Relaxed structures: P4/nmm LaCuOSe(100) on C2/m Ga2O3(100)

2 cells of LaCuOSe(100) on 4 of Ga2O3(100), with [010] along [021]; the film is strained by +4.6% and −4.5% in the plane and +0.5% along its normal. The learned potential PET-MAD placed the film on the substrate, for up to three pairs of terminations. DFT then relaxed up to 6 Å on each side of the interface, with the rest of the substrate held and the rest of the film rigid, and the same atoms of each slab alone.

The interface (18 Cu, 64 Ga, 18 La, 114 O and 18 Se atoms), relaxed in r2SCAN+rVV10:
232
Lattice="6.0793 5.807 0 -6.0793 5.807 0 0 0 53.76" pbc="T T F"
O -4.56 4.522 6.578
O -1.52 4.522 6.578
O 1.52 4.522 6.578
O 4.559 4.522 6.578
O -4.562 7.026 6.56
O -1.522 7.026 6.56
O 1.518 7.026 6.56
O 4.557 7.026 6.56
Ga -3.042 5.777 6.837
Ga -0.002 5.777 6.837
Ga 3.038 5.777 6.837
Ga -0.002 11.584 6.837
Ga -1.52 2.866 7.437
Ga 1.519 2.866 7.437
Ga -1.52 8.673 7.437
Ga 1.519 8.673 7.437
O 0 2.854 8.499
O -3.04 8.661 8.499
O 0 8.661 8.499
O 3.039 8.661 8.499
O -3.04 5.8 8.727
O 0 5.8 8.727
O 3.04 5.8 8.727
O 0 11.607 8.727
Ga -4.559 5.769 9.742
Ga -1.52 5.769 9.742
Ga 1.52 5.769 9.742
Ga 4.559 5.769 9.742
Ga -3.042 2.958 10.448
Ga -0.002 2.958 10.448
Ga 3.038 2.958 10.448
Ga -0.002 8.765 10.448
O -1.522 4.153 10.583
O 1.518 4.153 10.583
O -1.522 9.96 10.583
O 1.518 9.96 10.583
O -1.521 1.573 10.652
O 1.519 1.573 10.652
O -1.521 7.38 10.652
O 1.519 7.38 10.652
O 0 2.749 12.472
O -3.04 8.556 12.472
O 0 8.556 12.472
O 3.04 8.556 12.472
O 0 0.141 12.56
O -3.04 5.948 12.56
O 0 5.948 12.56
O 3.04 5.948 12.56
Ga -4.559 7.16 12.64
Ga -1.52 7.16 12.64
Ga 1.52 7.16 12.64
Ga 4.559 7.16 12.64
Ga -3.04 4.341 13.447
Ga 0 4.341 13.447
Ga 3.04 4.341 13.447
Ga 0 10.148 13.447
O -1.52 4.299 14.486
O 1.52 4.299 14.486
O -1.52 10.106 14.486
O 1.52 10.106 14.486
O -1.52 1.485 14.57
O 1.52 1.485 14.57
O -1.52 7.292 14.57
O 1.52 7.292 14.57
Ga 0 1.442 15.609
Ga -3.04 7.249 15.609
Ga 0 7.249 15.609
Ga 3.04 7.249 15.609
Ga -4.559 4.431 16.416
Ga -1.52 4.431 16.416
Ga 1.52 4.431 16.416
Ga 4.559 4.431 16.416
O -3.04 5.643 16.496
O 0 5.643 16.496
O 3.04 5.643 16.496
O 0 11.45 16.496
O -3.04 3.035 16.584
O 0 3.035 16.584
O 3.04 3.035 16.584
O 0 8.842 16.584
O -1.52 4.206 18.413
O 1.52 4.206 18.413
O -1.52 10.013 18.413
O 1.52 10.013 18.413
O -1.52 1.599 18.501
O 1.52 1.599 18.501
O -1.52 7.405 18.501
O 1.52 7.405 18.501
Ga 0 2.811 18.581
Ga -3.04 8.618 18.581
Ga 0 8.618 18.581
Ga 3.04 8.618 18.581
Ga -4.559 5.799 19.389
Ga -1.52 5.799 19.389
Ga 1.52 5.799 19.389
Ga 4.559 5.799 19.389
O -3.04 5.756 20.427
O 0 5.756 20.427
O 3.04 5.756 20.427
O 0 11.563 20.427
O -3.04 2.943 20.511
O 0 2.943 20.511
O 3.04 2.943 20.511
O 0 8.749 20.511
Ga -1.52 2.9 21.55
Ga 1.52 2.9 21.55
Ga -1.52 8.707 21.55
Ga 1.52 8.707 21.55
Ga 0 0.081 22.358
Ga -3.04 5.888 22.358
Ga 0 5.888 22.358
Ga 3.04 5.888 22.358
O -4.559 7.1 22.438
O -1.52 7.1 22.438
O 1.52 7.1 22.438
O 4.559 7.1 22.438
O -4.559 4.492 22.526
O -1.52 4.492 22.526
O 1.52 4.492 22.526
O 4.559 4.492 22.526
O -0.004 5.638 24.321
O 3.063 5.662 24.341
O -3.03 3.081 24.413
O 3.033 3.074 24.445
O -3.06 5.677 24.354
O -0.014 8.921 24.383
O -0.01 11.506 24.384
O 0.004 3.041 24.478
Ga -1.512 4.259 24.511
Ga 1.518 4.254 24.53
Ga -1.531 10.106 24.544
Ga 1.517 10.104 24.523
Ga -0.032 7.284 25.149
Ga -3.09 7.272 25.319
Ga 3.129 7.272 25.259
Ga -0.021 1.455 25.43
O 1.516 7.218 26.125
O -1.5 7.227 26.234
O 1.521 1.453 26.421
O -1.508 4.376 26.437
O 4.526 7.272 26.448
O -4.576 4.382 26.457
O 1.532 4.415 26.474
O 4.535 4.416 26.498
Ga -3.038 4.351 27.463
Ga 0.005 4.396 27.474
Ga -0.013 10.228 27.53
Ga 3.027 4.37 27.568
Ga 1.489 7.331 27.931
Ga -1.504 7.284 28.121
O 0.026 8.511 28.262
O 0.01 0.237 28.41
O -2.9 5.939 28.388
Ga -4.491 7.215 28.392
O -3.006 8.509 28.357
O 2.932 8.568 28.439
O 0.009 6.009 28.474
O 2.905 6.019 28.48
Ga 4.556 7.257 28.534
O -0.063 2.881 28.557
O -1.68 1.619 30.516
La -0.846 3.898 30.759
O 1.291 4.598 30.918
La 2.096 6.694 30.865
Se -1.186 9.746 30.876
Se -4.255 6.872 30.952
Cu -1.963 7.529 31.351
Cu 1.062 10.4 31.359
O -0.194 3.043 32.793
Se -3.53 3.477 32.832
La 2.184 3.65 32.824
O 2.917 5.977 32.828
La 5.223 6.575 32.768
Se -0.538 6.401 32.897
Cu -0.215 8.889 32.947
Cu -3.081 5.909 32.99
Cu 1.271 10.19 34.786
O -1.648 1.594 34.874
La -0.963 3.888 34.886
O 1.38 4.509 34.886
La 2.085 6.81 34.906
Se -4.251 6.875 34.895
Cu -1.773 7.326 34.863
Se -1.202 9.809 34.935
O -0.123 3.047 36.917
Se -3.657 3.561 36.916
La 2.208 3.648 36.918
Cu -3.107 6.006 36.916
O 2.916 5.951 36.917
Se -0.617 6.465 36.916
La 5.248 6.551 36.918
Cu -0.067 8.909 36.916
O -1.658 1.612 38.949
La -0.952 3.914 38.948
O 1.382 4.516 38.949
La 2.087 6.817 38.948
Se -4.21 6.905 38.948
Cu -1.726 7.362 38.947
Se -1.171 9.809 38.948
Cu 1.313 10.266 38.947
O -0.123 3.047 40.98
Se -3.657 3.561 40.978
La 2.208 3.648 40.981
Cu -3.107 6.006 40.978
O 2.916 5.951 40.98
Se -0.617 6.465 40.978
La 5.248 6.551 40.981
Cu -0.067 8.909 40.978
O -1.644 1.6 43.045
La -0.945 3.895 42.974
O 1.395 4.503 43.045
La 2.095 6.798 42.974
Se -4.294 6.941 42.979
Cu -1.846 7.388 42.95
Se -1.254 9.845 42.979
Cu 1.194 10.291 42.95
Se -3.641 3.589 44.875
Se -0.601 6.493 44.875
Cu -3.27 6.142 44.993
Cu -0.231 9.046 44.993
O -0.151 3.074 45.111
O 2.888 5.977 45.111
La 2.133 3.725 45.196
La 5.173 6.628 45.196
Cu -4.86 4.717 46.609
Cu -1.82 7.62 46.609
La -1.097 4.061 46.897
La 1.942 6.965 46.897
O -1.944 1.914 47.035
O 1.096 4.817 47.035
Se -3.98 6.843 47.232
Se -0.94 9.747 47.232

The strained slab of P4/nmm LaCuOSe(100) alone (18 Cu, 18 La, 18 O and 18 Se atoms), relaxed in r2SCAN+rVV10:
72
Lattice="6.0793 5.807 0 -6.0793 5.807 0 0 0 30.24" pbc="T T F"
Se -3.919 6.798 6.807
Se -0.879 9.701 6.807
O -2.03 1.997 6.971
O 1.01 4.901 6.971
La -1.177 4.145 7.148
La 1.863 7.049 7.147
Cu -4.868 4.737 7.552
Cu -1.828 7.641 7.552
La 2.074 3.782 8.824
La 5.114 6.685 8.825
O -0.202 3.125 8.911
O 2.838 6.028 8.911
Cu -3.349 6.211 9.078
Cu -0.309 9.114 9.078
Se -3.611 3.606 9.229
Se -0.571 6.509 9.229
O -1.667 1.629 11.002
O 1.372 4.532 11.002
La -0.974 3.932 11.08
La 2.065 6.835 11.081
Se -4.343 6.965 11.098
Cu -1.906 7.389 11.084
Se -1.303 9.868 11.098
Cu 1.133 10.293 11.084
O -0.157 3.09 13.09
Se -3.69 3.603 13.088
La 2.175 3.69 13.091
Cu -3.14 6.048 13.088
O 2.883 5.993 13.09
Se -0.651 6.507 13.088
La 5.215 6.593 13.091
Cu -0.1 8.951 13.088
O -1.691 1.654 15.122
La -0.986 3.956 15.121
O 1.349 4.558 15.122
Se -4.244 6.948 15.121
La 2.054 6.86 15.121
Cu -1.76 7.405 15.119
Se -1.204 9.851 15.121
Cu 1.28 10.308 15.119
O -0.157 3.09 17.152
Se -3.69 3.603 17.151
La 2.175 3.69 17.154
Cu -3.14 6.048 17.151
O 2.883 5.993 17.152
Se -0.651 6.507 17.151
La 5.215 6.593 17.154
Cu -0.1 8.951 17.151
La -0.979 3.937 19.146
La 2.061 6.84 19.146
Cu -1.879 7.43 19.123
Cu 1.161 10.333 19.123
O -1.678 1.642 19.218
O 1.362 4.546 19.218
Se -4.327 6.983 19.151
Se -1.288 9.887 19.151
Se -3.674 3.631 21.047
Se -0.634 6.535 21.047
Cu -3.304 6.184 21.166
Cu -0.264 9.088 21.166
O -0.185 3.116 21.283
O 2.855 6.019 21.283
La 2.099 3.767 21.369
La 5.139 6.67 21.369
Cu -4.893 4.759 22.781
Cu -1.854 7.662 22.781
La -1.131 4.104 23.069
La 1.909 7.007 23.069
O -1.977 1.956 23.207
O 1.063 4.859 23.207
Se -4.013 6.886 23.404
Se -0.973 9.789 23.404
